Relaxed structures from a DFT study of atomic N adsorbed on Si(111), with one H on each top Si atom

They can include metastable forms and reference structures, such as a clean host or a free molecule. Learned potentials proposed many of the starting structures, and made any amorphous part.

A slab (H18NSi54, net moment 1 μB), relaxed in r2SCAN+rVV10 with the first 27 atoms held:
73
Lattice="11.531 0 0 -5.7655 9.9862 0 0 0 27" pbc="T T F"
H 1.922 1.11 5
H 5.766 1.11 5
H 9.609 1.11 5
H 0 4.438 5
H 3.844 4.438 5
H 7.687 4.438 5
H -1.922 7.767 5
H 1.922 7.767 5
H 5.766 7.767 5
Si 1.922 1.11 6.496
Si 5.766 1.11 6.496
Si 9.609 1.11 6.496
Si 0 4.438 6.496
Si 3.844 4.438 6.496
Si 7.687 4.438 6.496
Si -1.922 7.767 6.496
Si 1.922 7.767 6.496
Si 5.766 7.767 6.496
Si 0 0 7.28
Si 3.844 0 7.28
Si 7.687 0 7.28
Si -1.922 3.329 7.28
Si 1.922 3.329 7.28
Si 5.766 3.329 7.28
Si -3.844 6.657 7.28
Si 0 6.657 7.28
Si 3.844 6.657 7.28
Si 0.04 0.014 9.615
Si 3.805 0.013 9.615
Si 5.762 3.3 9.631
Si 9.615 3.301 9.631
Si 7.688 6.614 9.648
Si -0.025 6.665 9.606
Si 3.87 6.666 9.606
Si 1.923 9.968 9.619
Si 1.923 3.413 9.703
Si 0.02 2.221 10.43
Si 3.828 2.219 10.429
Si 7.689 2.192 10.413
Si -1.902 5.507 10.435
Si 5.748 5.507 10.433
Si -3.842 8.834 10.421
Si -0.041 8.889 10.351
Si 3.888 8.889 10.351
Si 1.923 5.695 10.478
N 1.923 6.056 12.193
Si -0.021 8.787 12.677
Si 3.869 8.786 12.677
Si -0.034 2.038 12.77
Si 3.883 2.035 12.77
Si 7.689 2.136 12.763
Si -1.884 5.437 12.795
Si 5.732 5.435 12.793
Si -3.843 8.751 12.774
Si 1.924 7.592 13.049
Si 1.924 0.978 13.537
Si 5.81 0.957 13.514
Si 9.57 0.958 13.515
Si 7.69 4.357 13.53
Si 1.926 4.956 13.546
Si -1.895 7.663 13.524
Si 5.742 7.66 13.523
Si -0.195 4.114 13.793
Si 4.046 4.112 13.791
H 1.925 7.128 14.485
H 5.797 0.949 15.009
H 9.584 0.95 15.009
H 1.925 1.002 15.033
H 7.689 4.362 15.025
H -1.855 7.722 15.017
H 5.702 7.718 15.016
H -0.564 3.897 15.224
H 4.416 3.896 15.222

A slab (H18NSi54, net moment 1 μB), relaxed in r2SCAN+rVV10 with the first 27 atoms held:
73
Lattice="11.531 0 0 -5.7655 9.9862 0 0 0 27" pbc="T T F"
H 1.922 1.11 5
H 5.766 1.11 5
H 9.609 1.11 5
H 0 4.438 5
H 3.844 4.438 5
H 7.687 4.438 5
H -1.922 7.767 5
H 1.922 7.767 5
H 5.766 7.767 5
Si 1.922 1.11 6.496
Si 5.766 1.11 6.496
Si 9.609 1.11 6.496
Si 0 4.438 6.496
Si 3.844 4.438 6.496
Si 7.687 4.438 6.496
Si -1.922 7.767 6.496
Si 1.922 7.767 6.496
Si 5.766 7.767 6.496
Si 0 0 7.28
Si 3.844 0 7.28
Si 7.687 0 7.28
Si -1.922 3.329 7.28
Si 1.922 3.329 7.28
Si 5.766 3.329 7.28
Si -3.844 6.657 7.28
Si 0 6.657 7.28
Si 3.844 6.657 7.28
Si 0.007 0.001 9.626
Si 7.699 0.004 9.628
Si -1.917 3.329 9.626
Si 1.92 3.324 9.623
Si 5.768 3.34 9.641
Si 3.843 6.649 9.642
Si -0.007 6.669 9.614
Si -1.906 9.977 9.614
Si 7.645 6.635 9.652
Si 0.003 2.218 10.416
Si 3.849 2.211 10.382
Si 7.693 2.223 10.416
Si 1.905 5.547 10.386
Si -1.928 5.556 10.382
Si -3.829 8.873 10.381
Si 0.018 8.881 10.419
Si 3.854 8.872 10.41
Si 5.718 5.527 10.545
Si 3.88 2.199 12.721
Si 1.841 5.543 12.724
Si -1.883 5.58 12.713
Si -3.746 8.945 12.713
Si 0.015 2.221 12.768
Si 7.726 2.228 12.766
Si 0.058 8.893 12.775
Si 3.891 8.859 12.758
Si 5.955 5.645 12.95
Si 1.964 1.135 13.505
Si 5.803 1.131 13.538
Si 9.633 1.09 13.525
Si -0.038 4.448 13.507
Si 7.828 4.435 13.54
Si 1.969 7.743 13.526
Si -1.872 7.785 13.511
Si 5.9 7.897 13.505
Si 3.416 4.205 13.744
N 4.807 5.107 14.165
H 4.67 5.8 14.893
H 1.986 1.096 14.999
H 5.778 1.137 15.032
H 9.627 1.089 15.021
H 7.899 4.429 15.033
H -0.038 4.484 15.001
H 1.971 7.726 15.023
H -1.909 7.769 15.005
H 5.888 7.927 15.006
